Relaxed structures from a DFT study of interstitial H in amorphous InGaZnO4

They can include metastable forms and reference structures, such as a clean host or a free molecule. Learned potentials proposed many of the starting structures, and made any amorphous part.

A periodic cell (Ga24HIn24O96Zn24, charge -1), relaxed in HSE06:
169
Lattice="12.9342 0 0 0 12.9342 0 0 0 12.9342" pbc="T T T"
O 1.088 1.436 0.037
O 0.454 11.327 0.125
O 12.014 3.242 0.222
O 1.942 4.456 0.191
In 7.752 8.732 0.326
O 11.566 8.686 0.28
In 10.158 11.845 0.298
O 5.327 11.28 0.453
In 10.198 4.152 0.584
Zn 3.766 3.819 0.845
O 8.256 5.284 0.861
O 10.947 6.09 0.905
O 0.965 6.995 0.884
O 8.826 2.595 0.954
Zn 7.104 3.658 1.109
O 2.681 9.588 1.136
Zn 7.081 11.443 1.312
O 10.935 0.356 1.498
O 4.583 7.537 1.545
Ga 1.574 11 1.562
Zn 2.099 1.347 1.655
Zn 12.09 1.944 1.662
In 4.661 9.793 1.739
O 2.726 12.443 1.758
O 9.126 8.107 1.874
Ga 10.816 8.913 1.941
Zn 12.498 6.332 2.041
In 2.498 7.651 1.977
O 6.708 9.532 2.018
O 7.907 12.791 2.247
O 5.625 3.992 2.323
Ga 8.772 6.343 2.263
O 10.441 10.669 2.312
O 3.029 2.848 2.512
In 9.36 1.369 2.708
O 10.73 3.045 2.745
O 0.404 0.955 2.812
In 5.201 5.947 2.916
Zn 11.933 12.226 2.918
O 0.452 10.851 3.005
O 5.218 0.586 3.052
O 3.04 5.897 3.131
O 11.894 7.981 3.157
Zn 4.891 2.494 3.306
O 0.032 4.993 3.325
O 7.158 6.607 3.266
Ga 3.728 12.488 3.282
In 1.88 4.171 3.633
O 4.189 10.739 3.57
Zn 7.306 8.627 3.653
Ga 6.867 0.067 3.846
O 9.647 5.83 3.812
O 2.469 8.592 3.809
O 7.8 1.642 4.155
O 10.406 12.922 4.164
In 11.264 4.284 4.322
In 0.476 9.263 4.391
In 9.601 10.932 4.393
Ga 0.953 1 4.546
O 7.439 11.303 4.496
O 2.77 0.421 4.633
O 8.921 8.886 4.728
Zn 7.866 5.64 4.941
In 10.644 7.626 4.884
O 0.994 2.777 4.964
Zn 2.603 6.748 4.998
O 5.816 8.905 4.992
Ga 3.57 9.642 5.011
O 5.135 6.035 5.073
O 11.552 9.781 5.189
O 5.046 2.831 5.276
O 2.735 4.749 5.629
O 12.84 0.059 5.695
O 5.994 0.165 5.728
O 0.894 7.519 5.657
O 11.283 5.83 5.824
Ga 6.298 10.624 5.772
O 10.971 2.891 5.897
O 7.995 4.007 5.936
Ga 4.558 4.512 5.918
O 1.834 10.112 5.959
In 7.059 2.076 6.063
In 10.805 0.656 6.176
In 4.122 0.892 6.185
Ga 5.485 7.542 6.246
O 3.563 8.048 6.221
O 4.503 10.77 6.235
O 7.335 6.813 6.42
O 9.939 11.515 6.469
Zn 0.926 11.731 6.73
Zn 8.414 8.424 6.828
In 1.522 3.332 6.863
Ga 9.515 3.494 6.853
O 10.435 8.234 6.983
Ga 11.12 10.043 7.037
O 8.924 1.694 7.08
In 12.835 6.388 7.088
Ga 2.012 8.666 7.237
O 7.27 10.014 7.264
O 2.727 12.539 7.421
O 3.325 2.375 7.518
O 5.318 4.653 7.609
O 12.582 10.829 7.889
Ga 3.716 11.067 7.891
Zn 8.626 11.286 7.901
O 5.943 1.741 7.994
O 0.654 1.818 8.01
O 0.927 4.864 7.975
Zn 10.191 6.523 8.167
O 5.579 7.686 8.155
O 9.515 4.617 8.325
O 0.834 7.807 8.292
Ga 4.811 3.1 8.441
In 6.943 6.043 8.432
O 10.963 0.561 8.488
O 2.894 9.618 8.641
Zn 2.186 0.953 8.711
H 11.703 6.169 8.657
O 8.571 7.421 8.775
O 10.132 10.305 8.833
O 5.196 11.38 8.88
Zn 6.068 0.139 9.019
Zn 9.106 1.216 8.985
O 7.966 12.591 9.132
In 6.016 9.426 9.162
Ga 12.292 1.654 9.268
In 11.594 11.661 9.552
O 11.736 3.304 9.815
Zn 0.387 4.528 9.772
Ga 10.014 3.993 10.043
Zn 0.09 7.668 10.026
In 9.448 8.775 10.123
O 4.439 3.335 10.179
O 12.915 0.178 10.283
O 8.972 2.54 10.313
O 7 5.25 10.298
O 7.671 9.863 10.3
O 2.922 0.768 10.414
O 11.205 7.76 10.59
O 1.42 3.149 10.754
In 2.788 9.243 10.821
O 0.496 6.008 11.001
O 0.759 9.217 11.017
O 4.86 9.552 10.956
Ga 3.094 2.462 11.07
In 7.852 11.747 11.083
O 5.892 12.706 11.161
Zn 5.803 4.172 11.313
O 9.93 5.104 11.512
O 11.115 10.918 11.507
O 2.897 11.253 11.534
Ga 4.715 11.297 11.643
In 1.461 12.748 11.715
Zn 7.985 6.058 11.76
O 9.14 0.143 11.888
O 3.129 7.298 11.886
O 9.062 7.736 11.972
Zn 8.477 1.928 12.071
Ga 10.792 7.046 12.246
Ga 12.516 9.903 12.212
Zn 5.431 1.266 12.287
O 6.654 2.704 12.347
Ga 1.687 6.13 12.344
O 6.483 7.421 12.331
Ga 0.732 3.194 12.464
Ga 4.797 6.903 12.647
O 3.81 2.124 12.74
O 4.841 5.09 12.768
O 8.364 10.698 12.915

A periodic cell (Ga24HIn24O96Zn24, charge +1), relaxed in r2SCAN:
169
Lattice="12.9342 0 0 0 12.9342 0 0 0 12.9342" pbc="T T T"
O 1.027 1.438 0.036
O 11.529 8.579 0.122
O 0.373 11.311 0.11
O 11.984 3.223 0.172
O 1.927 4.459 0.222
In 7.714 8.745 0.314
In 10.146 11.797 0.287
O 5.313 11.336 0.456
In 10.211 4.136 0.732
Zn 3.787 3.834 0.841
O 8.229 5.294 0.884
O 10.953 6.08 0.874
O 0.918 7.021 0.864
O 8.818 2.578 0.971
Zn 7.103 3.65 1.117
O 2.646 9.588 1.078
Zn 7.049 11.457 1.329
O 10.95 0.293 1.485
Zn 12.15 1.818 1.494
O 4.566 7.545 1.51
Ga 1.544 11 1.543
Zn 2.153 1.349 1.592
In 4.622 9.831 1.737
O 2.713 12.433 1.749
Ga 10.799 8.824 1.812
In 2.479 7.648 1.95
O 9.069 8.132 1.862
Zn 12.481 6.294 2.03
O 6.674 9.547 2.03
O 5.608 3.998 2.302
Ga 8.669 6.39 2.292
O 10.458 10.59 2.256
O 7.936 12.761 2.274
O 3.065 2.813 2.51
In 9.374 1.315 2.713
O 10.782 2.926 2.734
O 0.424 0.932 2.779
In 5.164 5.964 2.916
Zn 11.936 12.166 2.899
O 5.238 0.576 3.043
O 0.448 10.817 3.005
O 3.015 5.88 3.101
O 11.842 7.933 3.074
O 0.039 4.889 3.208
Zn 4.94 2.474 3.282
O 7.078 6.677 3.307
Ga 3.717 12.515 3.287
In 1.899 4.143 3.573
O 4.157 10.767 3.599
Zn 7.196 8.717 3.741
O 9.557 5.903 3.833
O 2.499 8.566 3.807
Ga 6.875 0.02 3.863
O 7.757 1.645 4.169
O 10.434 12.836 4.157
In 0.443 9.179 4.338
In 11.649 3.795 4.369
In 9.59 10.831 4.365
O 7.438 11.194 4.447
Ga 0.967 0.991 4.506
O 2.793 0.522 4.635
In 10.613 7.497 4.814
O 0.732 2.811 4.937
O 8.857 8.782 4.919
Zn 7.854 5.709 4.963
Zn 2.515 6.723 4.952
O 5.655 8.933 5.023
Ga 3.591 9.586 5.016
O 5.029 6.026 5.077
O 0.636 7.234 5.248
O 11.477 9.635 5.164
O 5.1 2.825 5.278
O 2.659 4.663 5.628
O 5.936 12.849 5.692
O 12.929 12.905 5.658
O 11.167 5.381 5.825
Ga 6.183 10.835 5.816
Ga 4.499 4.495 5.923
In 7.102 2.265 6.038
O 1.755 9.971 5.979
O 10.821 2.675 6.051
O 8.2 4.132 6.098
In 10.93 0.388 6.196
In 4.161 0.887 6.233
Ga 5.362 7.538 6.263
O 3.432 7.933 6.275
O 4.383 10.681 6.346
O 7.199 6.809 6.435
O 9.969 11.378 6.452
H 9.42 2.015 6.596
Ga 9.956 4.223 6.715
Zn 0.994 11.65 6.706
Zn 8.201 8.472 6.811
In 1.414 3.368 6.873
In 12.709 6.467 6.915
O 8.778 1.374 6.988
O 10.952 7.864 7.041
Ga 11.187 9.88 7.027
O 7.163 10.115 7.274
Ga 2.088 8.703 7.379
O 2.696 12.557 7.431
O 3.25 2.422 7.511
O 5.298 4.638 7.601
O 5.842 1.685 7.841
O 12.606 10.778 7.849
O 0.469 4.827 7.921
Zn 8.628 11.279 7.869
O 0.593 1.808 7.988
Ga 3.675 11.111 7.995
O 0.843 7.7 8.209
O 5.473 7.728 8.184
Ga 4.774 3.086 8.422
O 9.923 4.887 8.441
O 10.935 0.505 8.453
In 6.87 6.135 8.457
Zn 10.202 6.793 8.557
Zn 2.147 0.988 8.701
O 8.473 7.682 8.679
O 10.15 10.185 8.721
O 2.851 9.662 8.766
Zn 6.086 0.163 8.995
Zn 9.112 1.222 8.961
O 5.149 11.438 8.978
O 7.975 12.597 9.112
In 5.995 9.466 9.181
Ga 12.253 1.604 9.269
In 11.591 11.588 9.504
Zn 0.332 4.508 9.794
O 11.747 3.212 9.953
Zn 0.104 7.654 9.974
Ga 10.061 3.981 10.096
O 8.907 2.59 10.229
O 4.519 3.253 10.187
In 9.43 8.927 10.235
O 12.87 0.125 10.274
O 7.077 5.249 10.267
O 11.094 7.479 10.254
O 7.631 9.945 10.341
O 2.882 0.771 10.4
O 1.469 3.21 10.745
O 0.7 9.214 10.942
O 0.409 6.01 11.015
In 2.774 9.244 10.957
O 4.858 9.566 11.014
Ga 3.117 2.456 11.071
In 7.825 11.836 11.109
O 5.88 12.778 11.158
Zn 5.857 4.181 11.284
O 10.998 10.755 11.404
O 9.931 5.101 11.55
O 2.88 11.271 11.585
Ga 4.712 11.344 11.632
In 1.432 12.748 11.706
Zn 7.963 6.048 11.812
O 9.215 0.184 11.855
O 3.094 7.275 11.884
O 9.092 7.735 11.941
Zn 8.507 1.958 12.049
Ga 10.779 6.864 12.106
Ga 12.485 9.876 12.184
Zn 5.433 1.302 12.32
O 6.683 2.722 12.337
O 6.485 7.399 12.295
Ga 0.72 3.215 12.444
Ga 1.643 6.12 12.354
Ga 4.786 6.895 12.632
O 4.835 5.074 12.706
O 3.78 2.108 12.769
O 8.333 10.722 12.914

A periodic cell (Ga24HIn24O96Zn24, charge +1), relaxed in HSE06:
169
Lattice="12.9342 0 0 0 12.9342 0 0 0 12.9342" pbc="T T T"
O 1.044 1.436 0.029
O 11.523 8.596 0.122
O 0.401 11.303 0.115
O 11.987 3.215 0.183
O 1.917 4.469 0.21
In 7.724 8.744 0.328
In 10.136 11.799 0.268
O 5.315 11.315 0.479
In 10.217 4.147 0.702
Zn 3.768 3.835 0.821
O 10.981 6.07 0.843
O 8.248 5.302 0.896
O 0.942 7.017 0.877
O 8.838 2.596 0.971
Zn 7.11 3.665 1.11
O 2.668 9.591 1.114
Zn 7.065 11.444 1.343
O 10.927 0.276 1.484
Zn 12.118 1.812 1.51
O 4.567 7.538 1.526
Zn 2.125 1.339 1.613
Ga 1.554 10.994 1.555
O 9.076 8.114 1.847
Ga 10.798 8.828 1.814
In 4.635 9.826 1.763
O 2.706 12.432 1.781
Zn 12.488 6.291 2.029
In 2.49 7.652 1.958
O 6.68 9.538 2.038
O 5.611 4.008 2.304
Ga 8.657 6.391 2.31
O 10.436 10.583 2.265
O 7.905 12.791 2.278
O 3.049 2.821 2.508
In 9.363 1.31 2.716
O 0.41 0.931 2.788
O 10.774 2.901 2.761
In 5.157 5.957 2.924
Zn 11.915 12.145 2.893
O 0.437 10.795 2.999
O 5.23 0.584 3.069
O 3.015 5.881 3.103
O 11.831 7.93 3.076
O 0.04 4.865 3.201
Zn 4.926 2.485 3.28
O 7.066 6.667 3.313
Ga 3.721 12.512 3.302
In 1.899 4.15 3.572
O 4.154 10.763 3.609
Zn 7.191 8.704 3.749
O 2.491 8.565 3.811
Ga 6.868 0.029 3.881
O 9.546 5.941 3.857
O 7.762 1.639 4.194
O 10.422 12.819 4.165
In 0.438 9.172 4.339
In 11.669 3.767 4.372
In 9.579 10.832 4.381
Ga 0.964 0.99 4.509
O 7.439 11.209 4.458
O 2.789 0.528 4.638
In 10.614 7.515 4.814
O 0.74 2.808 4.941
O 8.859 8.79 4.921
Zn 7.857 5.716 4.98
Zn 2.517 6.724 4.951
O 5.659 8.933 5.029
Ga 3.572 9.585 5.019
O 5.009 6.034 5.077
O 0.634 7.231 5.237
O 11.481 9.625 5.172
O 5.115 2.839 5.281
O 2.661 4.648 5.616
O 5.904 12.828 5.694
O 12.925 12.914 5.663
O 11.192 5.348 5.815
Ga 6.171 10.83 5.812
Ga 4.496 4.5 5.922
In 7.117 2.293 6.041
O 10.822 2.651 6.045
O 1.745 9.965 5.977
O 8.221 4.134 6.101
In 10.931 0.378 6.19
In 4.163 0.9 6.217
Ga 5.347 7.545 6.264
O 3.423 7.933 6.28
O 4.376 10.65 6.348
O 7.172 6.803 6.449
O 9.98 11.372 6.461
H 9.429 2.007 6.597
Ga 9.979 4.207 6.709
Zn 0.985 11.646 6.702
Zn 8.174 8.469 6.804
In 1.423 3.364 6.866
In 12.718 6.457 6.894
O 8.775 1.39 6.995
O 10.956 7.844 7.025
Ga 11.192 9.871 7.031
O 7.163 10.121 7.268
Ga 2.081 8.704 7.38
O 2.699 12.554 7.413
O 3.26 2.417 7.491
O 5.28 4.648 7.603
O 5.857 1.7 7.825
O 0.507 4.838 7.901
O 12.599 10.777 7.854
Zn 8.633 11.269 7.88
O 0.607 1.826 7.997
Ga 3.667 11.11 7.98
O 0.82 7.709 8.187
O 5.472 7.759 8.185
Ga 4.777 3.085 8.407
O 9.965 4.868 8.434
O 10.947 0.502 8.451
In 6.834 6.16 8.469
Zn 10.204 6.777 8.546
Zn 2.155 0.978 8.685
O 8.473 7.661 8.666
O 10.161 10.173 8.733
O 2.839 9.671 8.761
O 5.15 11.448 8.935
Zn 6.102 0.157 8.961
Zn 9.121 1.218 8.96
O 7.981 12.595 9.12
In 5.981 9.497 9.173
Ga 12.265 1.6 9.267
In 11.594 11.588 9.502
Zn 0.367 4.505 9.777
O 11.77 3.21 9.951
Zn 0.103 7.662 9.969
Ga 10.089 3.978 10.093
O 8.944 2.588 10.233
O 4.515 3.231 10.168
In 9.402 8.898 10.201
O 12.876 0.118 10.265
O 7.044 5.28 10.266
O 11.086 7.48 10.254
O 7.636 9.955 10.305
O 2.861 0.767 10.397
O 1.476 3.21 10.756
In 2.775 9.258 10.949
O 0.452 6.019 10.987
O 0.71 9.207 10.956
O 4.85 9.592 10.992
Ga 3.113 2.444 11.063
In 7.806 11.826 11.107
O 5.872 12.756 11.171
Zn 5.832 4.182 11.273
O 11.032 10.801 11.418
O 9.927 5.104 11.54
O 2.875 11.273 11.598
Ga 4.702 11.342 11.67
In 1.425 12.747 11.703
Zn 7.955 6.061 11.808
O 9.171 0.171 11.871
O 3.104 7.298 11.892
O 9.083 7.749 11.928
Zn 8.515 1.966 12.049
Ga 10.765 6.88 12.102
Ga 12.493 9.884 12.188
Zn 5.451 1.316 12.303
O 6.693 2.738 12.331
Ga 1.651 6.134 12.348
O 6.484 7.417 12.324
Ga 0.722 3.211 12.45
Ga 4.787 6.902 12.645
O 3.796 2.119 12.747
O 4.83 5.086 12.702
O 8.329 10.713 12.908

A periodic cell (Ga24HIn24O96Zn24, charge +1), relaxed in r2SCAN:
169
Lattice="12.9342 0 0 0 12.9342 0 0 0 12.9342" pbc="T T T"
O 1.069 1.423 0.061
O 11.539 8.578 0.109
O 0.412 11.301 0.113
O 12.014 3.223 0.195
O 1.951 4.47 0.235
In 7.752 8.736 0.29
In 10.174 11.813 0.282
O 5.322 11.318 0.451
In 10.209 4.121 0.698
O 8.22 5.28 0.843
O 10.966 6.067 0.838
Zn 3.808 3.827 0.863
O 0.942 7.039 0.852
O 8.803 2.571 0.964
Zn 7.088 3.639 1.108
O 2.668 9.583 1.077
Zn 7.07 11.436 1.305
O 10.96 0.33 1.477
O 4.58 7.524 1.522
Ga 1.57 10.995 1.547
Zn 12.144 1.886 1.597
Zn 2.142 1.345 1.65
In 4.646 9.811 1.736
O 2.734 12.432 1.742
Ga 10.812 8.841 1.801
O 9.094 8.103 1.856
Zn 12.489 6.323 1.992
In 2.491 7.648 1.967
O 6.702 9.528 2.011
O 10.469 10.606 2.25
O 7.923 12.782 2.22
O 5.614 3.988 2.319
Ga 8.678 6.355 2.254
O 3.048 2.839 2.521
In 9.379 1.328 2.697
O 10.745 2.999 2.711
O 0.422 0.924 2.804
In 5.179 5.952 2.923
Zn 11.947 12.207 2.896
O 0.46 10.85 3.006
O 5.24 0.594 3.063
O 3.008 5.874 3.13
O 11.855 7.957 3.074
O 12.932 4.952 3.236
Zn 4.902 2.488 3.319
O 7.117 6.651 3.312
Ga 3.731 12.506 3.282
In 1.844 4.159 3.593
O 4.224 10.774 3.587
Zn 7.224 8.706 3.718
Ga 6.891 0.019 3.819
O 9.602 5.789 3.755
O 2.535 8.619 3.788
O 10.433 12.889 4.146
O 7.819 1.59 4.199
In 11.293 4.205 4.293
In 0.464 9.235 4.341
In 9.629 10.882 4.386
O 7.459 11.217 4.439
Ga 0.958 0.987 4.543
O 2.784 0.442 4.647
In 10.597 7.542 4.796
O 0.928 2.787 4.939
Zn 7.869 5.649 4.949
O 8.87 8.793 4.902
Zn 2.595 6.747 4.962
O 5.708 8.957 5.022
Ga 3.614 9.626 5.009
O 5.012 6.031 5.075
O 11.477 9.678 5.174
O 5.058 2.806 5.304
O 0.779 7.378 5.328
O 12.865 0.058 5.729
O 2.654 4.757 5.749
O 6 12.918 5.727
O 11.176 5.716 5.781
Ga 6.22 10.833 5.807
Ga 4.511 4.493 5.941
O 11.045 2.87 5.952
O 8.033 4.059 6.016
O 1.77 10.028 5.991
In 7.095 2.093 6.078
In 10.817 0.634 6.178
In 4.145 0.865 6.231
Ga 5.397 7.551 6.244
O 3.49 8.006 6.254
O 4.409 10.761 6.311
O 7.214 6.792 6.403
O 9.974 11.483 6.46
Zn 0.938 11.691 6.714
In 1.469 3.347 6.84
Zn 8.209 8.451 6.795
Ga 9.588 3.557 6.869
In 12.665 6.639 6.877
Ga 11.171 9.959 7.044
O 8.945 1.759 7.122
O 10.945 7.994 7.14
Ga 2.086 8.694 7.337
O 7.186 10.102 7.267
O 2.677 12.567 7.449
O 3.265 2.415 7.534
O 5.293 4.645 7.624
H 12.228 4.255 7.775
O 5.839 1.666 7.896
O 0.137 4.736 7.891
O 12.629 10.752 7.893
Zn 8.629 11.296 7.857
Ga 3.662 11.108 7.973
O 0.623 1.916 8.069
O 0.981 7.552 8.236
O 5.492 7.721 8.166
O 9.886 4.708 8.349
Ga 4.788 3.082 8.438
In 6.846 6.096 8.43
Zn 10.158 6.641 8.403
O 10.957 0.519 8.495
O 8.483 7.598 8.637
Zn 2.155 0.995 8.727
O 2.85 9.647 8.735
O 10.129 10.242 8.747
Zn 9.115 1.2 9.001
O 5.134 11.414 8.973
Zn 6.057 0.149 9.051
O 7.957 12.591 9.102
In 5.991 9.456 9.172
Ga 12.267 1.594 9.314
In 11.605 11.607 9.525
O 11.717 3.223 9.933
Zn 0.28 4.484 9.94
Zn 0.08 7.666 9.944
Ga 10.001 3.959 10.089
In 9.433 8.84 10.136
O 4.496 3.305 10.191
O 11.087 7.388 10.186
O 12.93 0.129 10.278
O 8.879 2.566 10.279
O 7.089 5.227 10.252
O 7.645 9.889 10.327
O 2.922 0.778 10.416
O 1.467 3.195 10.776
O 0.704 9.197 10.927
In 2.78 9.226 10.923
O 0.45 6.035 11.007
O 4.866 9.535 11.007
Ga 3.136 2.462 11.089
In 7.861 11.785 11.085
O 5.904 12.743 11.164
Zn 5.873 4.165 11.291
O 11.052 10.796 11.428
O 9.932 5.085 11.533
O 2.896 11.25 11.558
Ga 4.727 11.311 11.627
In 1.475 12.745 11.727
O 9.226 0.163 11.833
Zn 7.962 6.04 11.795
O 3.122 7.269 11.877
O 9.108 7.725 11.903
Zn 8.482 1.915 12.073
Ga 10.785 6.852 12.073
Ga 12.511 9.877 12.185
Zn 5.43 1.256 12.338
O 6.663 2.693 12.343
O 6.502 7.394 12.294
Ga 1.677 6.127 12.357
Ga 0.762 3.192 12.505
Ga 4.807 6.886 12.637
O 4.864 5.067 12.724
O 3.801 2.112 12.78
O 8.365 10.709 12.905

A periodic cell (Ga24HIn24O96Zn24, charge +1), relaxed in HSE06:
169
Lattice="12.9342 0 0 0 12.9342 0 0 0 12.9342" pbc="T T T"
O 1.089 1.421 0.052
O 11.53 8.595 0.11
O 0.441 11.291 0.117
O 12.013 3.21 0.204
O 1.94 4.477 0.219
In 7.762 8.73 0.304
In 10.164 11.816 0.271
O 5.328 11.294 0.471
In 10.213 4.123 0.681
Zn 3.786 3.825 0.846
O 8.233 5.281 0.847
O 10.99 6.053 0.805
O 0.967 7.031 0.864
O 8.814 2.582 0.959
Zn 7.09 3.647 1.097
O 2.69 9.582 1.113
Zn 7.088 11.42 1.319
O 10.936 0.315 1.484
O 4.578 7.513 1.542
Zn 12.109 1.884 1.616
Ga 1.58 10.987 1.558
Zn 2.115 1.335 1.667
O 9.098 8.079 1.843
Ga 10.805 8.843 1.802
In 4.659 9.804 1.757
O 2.725 12.431 1.77
Zn 12.493 6.321 1.986
In 2.5 7.65 1.978
O 6.709 9.514 2.019
O 7.892 12.804 2.226
O 5.612 3.994 2.319
Ga 8.662 6.345 2.268
O 10.444 10.598 2.26
O 3.027 2.847 2.52
In 9.361 1.325 2.696
O 10.72 2.994 2.722
O 0.403 0.925 2.815
In 5.169 5.939 2.931
Zn 11.931 12.193 2.896
O 0.45 10.829 3
O 5.23 0.598 3.094
O 3.002 5.871 3.136
O 11.84 7.953 3.07
O 12.922 4.929 3.228
Zn 4.885 2.497 3.316
O 7.105 6.633 3.318
Ga 3.734 12.498 3.293
In 1.835 4.164 3.595
O 4.221 10.766 3.592
Zn 7.223 8.683 3.724
Ga 6.886 0.029 3.834
O 9.589 5.789 3.764
O 2.527 8.62 3.792
O 7.821 1.587 4.215
O 10.417 12.877 4.156
In 11.276 4.214 4.284
In 0.458 9.232 4.342
In 9.624 10.878 4.405
Ga 0.955 0.991 4.545
O 7.463 11.237 4.457
O 2.778 0.438 4.648
In 10.602 7.545 4.79
O 0.963 2.784 4.946
O 8.879 8.785 4.901
Zn 7.867 5.638 4.965
Zn 2.594 6.748 4.966
O 5.725 8.956 5.031
Ga 3.592 9.629 5.011
O 4.995 6.038 5.075
O 11.48 9.662 5.182
O 5.06 2.819 5.305
O 0.775 7.378 5.309
O 12.859 0.071 5.733
O 5.983 12.927 5.744
O 2.655 4.755 5.755
O 11.193 5.736 5.758
Ga 6.217 10.824 5.806
O 11.034 2.872 5.927
Ga 4.506 4.499 5.944
O 8.037 4.044 6.03
O 1.763 10.025 5.99
In 7.101 2.092 6.084
In 10.813 0.63 6.169
In 4.141 0.881 6.205
Ga 5.388 7.557 6.241
O 3.486 8.014 6.255
O 4.408 10.748 6.3
O 7.191 6.78 6.414
O 9.985 11.467 6.469
Zn 0.928 11.693 6.714
In 1.486 3.344 6.838
Zn 8.185 8.443 6.785
Ga 9.594 3.541 6.87
In 12.675 6.649 6.858
O 8.962 1.745 7.111
Ga 11.177 9.948 7.052
O 10.959 7.986 7.15
Ga 2.091 8.704 7.342
O 7.192 10.104 7.261
O 2.683 12.568 7.432
O 3.285 2.407 7.516
O 5.274 4.659 7.628
H 12.249 4.266 7.758
O 5.878 1.694 7.905
O 0.155 4.745 7.864
O 12.622 10.759 7.899
Zn 8.638 11.28 7.872
Ga 3.665 11.115 7.954
O 0.645 1.939 8.081
O 0.969 7.571 8.218
O 5.496 7.751 8.162
O 9.917 4.688 8.342
Ga 4.798 3.083 8.428
In 6.811 6.117 8.441
Zn 10.157 6.625 8.393
O 10.975 0.522 8.496
O 8.482 7.576 8.624
Zn 2.17 0.987 8.715
O 2.85 9.664 8.731
O 10.143 10.233 8.768
O 5.146 11.424 8.927
Zn 6.078 0.146 9.028
Zn 9.127 1.194 8.995
O 7.971 12.587 9.112
In 5.983 9.482 9.166
Ga 12.284 1.597 9.312
In 11.608 11.614 9.525
O 11.743 3.226 9.932
Zn 0.319 4.481 9.918
Zn 0.083 7.67 9.944
Ga 10.031 3.954 10.087
In 9.411 8.812 10.107
O 4.482 3.292 10.175
O 11.084 7.389 10.194
O 0.004 0.126 10.27
O 8.918 2.56 10.277
O 7.049 5.258 10.252
O 7.651 9.897 10.293
O 2.907 0.772 10.416
O 1.469 3.189 10.787
O 0.714 9.192 10.941
In 2.783 9.242 10.917
O 0.5 6.039 10.973
O 4.859 9.56 10.983
Ga 3.129 2.451 11.084
In 7.847 11.774 11.085
O 5.899 12.72 11.173
Zn 5.84 4.169 11.281
O 11.089 10.848 11.447
O 9.924 5.085 11.522
O 2.895 11.253 11.572
Ga 4.721 11.308 11.662
In 1.47 12.743 11.724
Zn 7.951 6.048 11.792
O 9.183 0.148 11.854
O 3.132 7.291 11.885
O 9.098 7.735 11.888
Zn 8.489 1.923 12.067
Ga 10.766 6.859 12.067
Ga 12.517 9.885 12.19
Zn 5.446 1.269 12.317
O 6.67 2.708 12.33
Ga 1.686 6.138 12.35
O 6.498 7.41 12.324
Ga 0.759 3.185 12.509
O 4.852 5.078 12.724
Ga 4.806 6.892 12.652
O 3.816 2.12 12.761
O 8.363 10.695 12.9
